Relaxed surfaces of CdTa2O6 (Pnma)

Miller indices refer to the conventional cell with roughly a = 11.2 Å, b = 7.5 Å, c = 5.3 Å. A slab's termination, or an adsorbate's site, needn't be the most stable one. Unless it was free, the lattice is the bulk crystal's, which may come from another functional.

A (201) slab (12 Cd, 72 O and 24 Ta atoms), relaxed in r2SCAN with the first 36 atoms held:
108
Lattice="7.4782 0 0 0 15.3844 0 0 0 25.9346" pbc="T T F"
O 0.474 0.813 11.29
O 3.265 0.813 11.29
O 5.609 14.713 11.341
O 1.87 3.247 11.409
Cd 1.87 5.618 11.458
Ta 0.043 2.601 11.755
Ta 3.696 2.601 11.755
Ta 3.782 14.403 12.005
Ta 7.435 14.403 12.005
O 5.609 2.23 12.123
O 4.077 12.472 12.103
O 7.141 12.472 12.103
O 4.077 4.646 12.245
O 7.141 4.646 12.245
O 0.474 7.673 12.171
O 3.265 7.673 12.171
O 1.87 14.057 12.396
Cd 5.609 10.901 12.816
Cd 1.87 11.741 13.119
O 5.609 8.584 13.538
O 0.337 2.612 13.69
O 3.402 2.612 13.69
O 1.87 5.028 13.812
O 0.337 10.17 13.831
O 3.402 10.17 13.831
O 4.213 14.969 13.764
O 7.004 14.969 13.764
Ta 0.043 8.239 13.93
Ta 3.696 8.239 13.93
Ta 3.782 4.657 14.179
Ta 7.435 4.657 14.179
Cd 5.609 1.639 14.476
O 5.609 4.011 14.526
O 4.213 6.444 14.645
O 7.004 6.444 14.645
O 1.87 7.929 14.594
O 1.87 6.697 7.281
O 5.609 2.664 7.429
O 0.159 4.495 7.43
O 3.58 4.495 7.43
O 5.609 6.396 7.588
Ta 0.062 6.299 7.937
Ta 3.677 6.299 7.937
O 1.87 2.49 8.043
Cd 1.87 9.727 8.034
Ta 3.827 2.648 8.182
Ta 7.39 2.648 8.182
O 3.876 0.76 8.349
O 7.342 0.76 8.349
O 0.432 11.325 8.303
O 3.307 11.325 8.303
O 3.772 8.298 8.411
O 7.445 8.298 8.411
Cd 5.609 14.867 9.09
Cd 1.87 15.363 9.2
O 5.609 12.328 9.653
O 0.244 6.094 9.782
O 3.495 6.094 9.782
O 4.197 3.212 9.918
O 7.021 3.212 9.918
Ta 0.041 11.936 9.955
Ta 3.698 11.936 9.955
O 0.337 13.878 9.971
O 3.402 13.878 9.971
O 1.87 8.603 10.176
Ta 3.789 8.368 10.355
Ta 7.428 8.368 10.355
O 5.609 7.604 10.587
O 1.87 11.596 10.698
Cd 5.609 5.356 10.78
O 4.238 10.098 10.752
O 6.98 10.098 10.752
Cd 1.87 1.902 15.155
O 5.609 11.046 15.237
O 0.498 12.544 15.182
O 3.241 12.544 15.182
O 1.87 15.038 15.348
Ta 0.05 14.274 15.58
Ta 3.689 14.274 15.58
O 5.609 14.039 15.759
O 0.457 4.046 16.016
O 3.282 4.046 16.016
O 4.076 8.764 15.964
O 7.142 8.764 15.964
Ta 3.78 10.706 15.979
Ta 7.437 10.706 15.979
O 3.983 1.163 16.152
O 7.234 1.163 16.152
O 1.87 10.314 16.282
Cd 5.609 7.278 16.734
Cd 1.87 7.774 16.845
O 0.033 14.344 17.524
O 3.706 14.344 17.524
O 0.137 6.497 17.586
O 3.603 6.497 17.586
O 4.171 11.317 17.631
O 7.046 11.317 17.631
Ta 0.088 4.61 17.753
Ta 3.651 4.61 17.753
O 5.609 4.767 17.891
Cd 5.609 12.915 17.901
Ta 3.801 0.958 17.998
Ta 7.416 0.958 17.998
O 1.87 0.861 18.346
O 3.898 2.762 18.505
O 7.319 2.762 18.505
O 1.87 4.593 18.505
O 5.609 0.56 18.653

A (301) slab (16 Cd, 96 O and 32 Ta atoms), relaxed in r2SCAN with the first 58 atoms held:
144
Lattice="7.4782 0 0 0 19.397 0 0 0 27.1225" pbc="T T F"
O 0.474 12.652 11.36
O 3.265 12.652 11.36
O 1.87 1.204 11.62
Cd 5.609 17.148 11.601
Ta 3.782 10.752 11.705
Ta 7.435 10.752 11.705
Cd 5.609 7.158 11.807
Ta 3.782 0.768 11.907
Ta 7.435 0.768 11.907
O 1.87 10.335 12.02
O 1.87 15.014 11.958
O 5.609 0.066 12.119
O 5.609 4.745 12.057
Ta 0.043 14.312 12.17
Ta 3.696 14.312 12.17
Cd 1.87 7.922 12.27
Ta 0.043 4.328 12.371
Ta 3.696 4.328 12.371
O 5.609 13.876 12.457
Cd 1.87 17.329 12.476
O 4.213 2.428 12.717
O 7.004 2.428 12.717
O 0.337 6.241 12.657
O 3.402 6.241 12.657
O 1.87 3.893 12.961
O 4.077 16.22 13.055
O 7.141 16.22 13.055
O 4.213 10.958 13.541
O 7.004 10.958 13.541
O 0.474 19.202 13.581
O 3.265 19.202 13.581
O 0.337 13.94 14.068
O 3.402 13.94 14.068
O 5.609 6.87 14.161
O 0.474 8.335 14.405
O 3.265 8.335 14.405
O 4.077 4.522 14.465
O 7.141 4.522 14.465
Cd 5.609 12.831 14.646
O 1.87 16.284 14.666
Ta 3.782 6.435 14.751
Ta 7.435 6.435 14.751
Cd 5.609 2.841 14.852
O 1.87 10.697 15.004
Ta 3.782 15.848 14.953
Ta 7.435 15.848 14.953
O 5.609 0.427 15.102
O 1.87 6.018 15.066
Ta 0.043 9.995 15.215
Ta 3.696 9.995 15.215
O 5.609 15.146 15.165
Cd 1.87 3.605 15.316
Ta 0.043 0.011 15.417
Ta 3.696 0.011 15.417
O 5.609 9.559 15.502
Cd 1.87 13.012 15.522
O 4.213 17.508 15.763
O 7.004 17.508 15.763
O 3.477 9.41 6.862
O 4.495 0.332 7.629
O 3.354 3.316 7.981
O 5.639 15.216 7.954
O 7.367 3.137 8.16
O 1.582 5.385 8.193
O 3.493 16.966 8.234
O 0.331 16.914 8.271
Cd 5.364 2.168 8.39
O 5.441 4.895 8.443
Ta 3.571 8.916 8.508
O 7.356 13.104 8.46
O 3.908 13.176 8.453
O 5.659 9.144 8.61
O 1.886 14.806 8.568
Ta 3.511 5.058 8.706
O 3.781 6.963 8.683
O 1.571 8.516 8.714
Ta 7.406 14.995 8.668
Ta 3.835 15.075 8.674
O 1.809 19.258 8.691
Ta 7.365 4.906 8.842
Cd 1.784 2.063 8.893
Cd 5.579 11.805 8.899
Ta 3.784 18.696 8.951
Cd 1.895 12.235 9.113
Ta 0.097 18.466 9.281
Ta 7.324 8.666 9.379
O 5.68 18.178 9.459
O 6.968 6.759 9.648
O 3.409 10.591 9.568
O 0.234 10.594 9.686
O 7.186 0.987 9.968
O 4.019 1.24 10.044
O 0.417 4.233 10.528
O 3.314 4.533 10.506
O 4.204 15.278 10.489
O 7.026 15.251 10.474
O 3.442 18.312 10.98
O 5.606 11.161 11.145
O 0.413 18.127 11.069
O 7.241 8.753 11.367
O 4.017 8.821 11.534
O 0.278 1.942 15.589
O 3.502 2.01 15.756
O 1.867 18.999 15.978
O 7.181 11.848 16.143
O 4.152 12.033 16.053
O 7.053 6.23 16.616
O 4.156 6.53 16.595
O 0.465 14.882 16.634
O 3.287 14.909 16.649
O 0.28 9.523 17.078
O 3.447 9.775 17.155
O 3.973 0.168 17.437
O 3.228 4.003 17.475
O 7.148 0.172 17.554
Ta 3.585 2.097 17.743
O 1.941 11.982 17.663
Ta 3.836 11.694 17.842
Cd 5.634 17.925 18.009
Cd 5.523 8.7 18.23
Ta 0.045 11.464 18.171
Cd 1.84 18.354 18.223
Ta 3.626 5.857 18.281
O 5.31 2.246 18.408
O 0.042 3.8 18.439
Ta 7.25 5.705 18.417
O 5.548 10.902 18.431
Ta 0.096 15.085 18.449
O 1.92 1.619 18.512
Ta 3.667 15.165 18.454
Ta 7.31 1.846 18.615
O 5.625 15.354 18.555
O 1.702 5.868 18.679
Cd 1.625 8.595 18.732
O 0.169 16.984 18.67
O 3.616 17.056 18.663
O 5.321 5.378 18.929
O 4.07 13.246 18.852
O 7.232 13.194 18.888
O 3.628 7.626 18.963
O 7.093 7.446 19.141
O 1.9 14.943 19.169
O 0.756 10.431 19.494
O 7.216 1.353 20.261

A (010) slab (8 Cd, 48 O and 16 Ta atoms), relaxed in r2SCAN with the first 30 atoms held:
72
Lattice="5.2832 0 0 0 11.1816 0 0 0 29.8563" pbc="T T F"
O 0.715 3.198 12.585
O 1.927 8.789 12.585
O 1.223 0.243 12.721
O 1.418 5.834 12.721
Ta 5.108 1.579 13.016
Ta 2.816 7.17 13.016
Ta 2.467 4.011 13.102
Ta 0.175 9.602 13.102
O 3.865 5.348 13.396
O 4.06 10.939 13.396
O 3.356 2.392 13.532
O 4.569 7.983 13.532
Cd 2.463 0.41 14.928
O 0.347 1.597 14.928
O 1.771 4.243 14.928
Cd 0.179 6 14.928
O 2.295 7.187 14.928
O 0.87 9.834 14.928
O 3.356 2.392 16.324
O 4.569 7.983 16.324
O 3.865 5.348 16.46
O 4.06 10.939 16.46
Ta 5.108 1.579 16.841
Ta 2.467 4.011 16.755
Ta 2.816 7.17 16.841
Ta 0.175 9.602 16.755
O 1.223 0.243 17.135
O 1.418 5.834 17.135
O 0.715 3.198 17.271
O 1.927 8.789 17.271
O 1.734 4.181 7.528
O 2.098 7.182 7.547
Cd 0.37 5.874 7.655
O 4.462 10.935 8.6
O 3.813 2.556 8.652
O 4.62 8.02 8.712
O 3.973 5.392 8.939
Ta 2.54 3.937 9.13
Ta 2.858 7.11 9.201
Ta 0.226 9.544 9.422
Ta 5.103 1.425 9.476
O 1.319 0.092 9.68
O 1.967 8.791 9.745
O 1.079 2.778 9.753
O 1.552 5.709 9.764
O 4.344 1.249 11.164
O 3.074 3.971 11.24
Cd 5.069 5.265 11.194
O 3.51 7.001 11.223
O 4.832 9.569 11.159
Cd 2.757 10.678 11.223
O 4.415 1.41 18.633
Cd 5.168 5.087 18.633
O 4.851 9.562 18.617
O 3.093 3.978 18.698
O 3.581 6.84 18.693
Cd 2.856 10.855 18.663
O 1.089 0.118 20.092
O 0.675 3.2 20.111
O 1.562 8.369 20.103
O 1.323 5.683 20.176
Ta 2.415 3.953 20.435
Ta 2.822 7.016 20.38
Ta 5.067 1.519 20.656
Ta 0.101 9.527 20.726
O 3.952 10.982 20.917
O 3.305 2.429 21.144
O 4.112 8.147 21.204
O 3.463 5.344 21.256
Cd 2.272 0.283 22.201
O 0.544 1.591 22.309
O 0.908 9.772 22.328

A (100) slab (4 Cd, 24 O and 8 Ta atoms), relaxed in r2SCAN:
36
Lattice="5.2832 0 0 0 7.4782 0 0 0 25.5956" pbc="T T F"
O 4.154 0.111 7.596
O 4.154 3.628 7.596
Cd 0.024 1.87 7.968
O 2.232 1.87 8.088
O 2.125 5.609 8.101
Ta 2.665 3.826 8.604
Ta 2.665 7.391 8.604
O 0.878 0.333 9.639
O 0.878 3.406 9.639
O 3.461 4.115 10.255
O 3.461 7.103 10.255
Ta 5.2 0.031 11.192
Ta 5.2 3.708 11.192
O 0.374 5.609 11.27
O 4.495 1.87 11.37
O 1.25 0.332 12.598
O 1.25 3.407 12.598
Cd 2.44 5.609 12.566
Cd 2.843 1.87 13.029
O 4.033 4.071 12.998
O 4.033 7.147 12.998
O 0.788 5.609 14.226
O 4.909 1.87 14.326
Ta 0.083 3.77 14.404
Ta 0.083 7.447 14.404
O 1.823 0.376 15.34
O 1.823 3.363 15.34
O 4.405 4.072 15.957
O 4.405 7.145 15.957
Ta 2.618 0.087 16.992
Ta 2.618 3.652 16.992
O 3.158 1.87 17.494
O 3.051 5.609 17.507
Cd 5.26 5.609 17.627
O 1.129 3.85 18
O 1.129 7.367 18

A (100) slab (8 Cd, 48 O and 16 Ta atoms), relaxed in r2SCAN:
72
Lattice="7.4782 0 0 0 10.5665 0 0 0 26.9009" pbc="T T F"
O 0.177 4.096 7.683
O 3.562 4.096 7.683
Cd 5.609 5.294 7.74
Cd 1.87 5.629 7.9
O 3.906 6.733 8.03
O 7.311 6.733 8.03
O 5.609 3.068 8.957
O 1.87 2.377 9.114
O 5.609 8.555 9.087
Ta 0.079 3.124 9.288
Ta 3.66 3.124 9.288
O 1.87 7.665 9.38
Ta 3.823 7.94 9.487
Ta 7.395 7.94 9.487
O 0.367 9.767 10.061
O 3.372 9.767 10.061
O 0.398 4.539 10.421
O 3.341 4.539 10.421
O 4.134 1.84 10.778
O 7.083 1.84 10.778
O 4.228 7.116 11.101
O 6.989 7.116 11.101
Ta 0.012 0.212 11.584
Ta 3.727 0.212 11.584
O 5.609 10.149 11.78
O 1.87 0.756 11.958
O 5.609 4.841 11.987
Ta 0.016 5.45 12.144
Ta 3.723 5.45 12.144
O 1.87 6.072 12.159
Cd 5.609 8.12 13.021
O 0.339 9.337 13.135
O 3.401 9.337 13.135
Cd 5.609 2.876 13.239
O 0.351 4.021 13.39
O 3.388 4.021 13.39
O 4.09 1.262 13.511
O 7.127 1.262 13.511
Cd 1.87 2.408 13.662
O 4.078 6.513 13.766
O 7.14 6.513 13.766
Cd 1.87 7.73 13.88
O 5.609 9.778 14.742
Ta 3.755 10.4 14.757
Ta 7.463 10.4 14.757
O 1.87 0.443 14.914
O 5.609 4.527 14.943
O 1.87 5.701 15.121
Ta 3.751 5.071 15.317
Ta 7.466 5.071 15.317
O 0.489 8.733 15.8
O 3.25 8.733 15.8
O 0.395 3.443 16.123
O 3.344 3.443 16.123
O 4.137 0.744 16.48
O 7.08 0.744 16.48
O 4.106 6.082 16.84
O 7.111 6.082 16.84
Ta 0.084 7.91 17.414
Ta 3.655 7.91 17.414
O 5.609 8.185 17.521
Ta 3.818 2.16 17.613
Ta 7.399 2.16 17.613
O 5.609 2.906 17.787
O 1.87 7.295 17.814
O 1.87 2.215 17.944
O 0.167 9.117 18.871
O 3.572 9.117 18.871
Cd 5.609 10.221 19.001
O 3.916 1.187 19.218
O 7.301 1.187 19.218
Cd 1.87 10.556 19.16
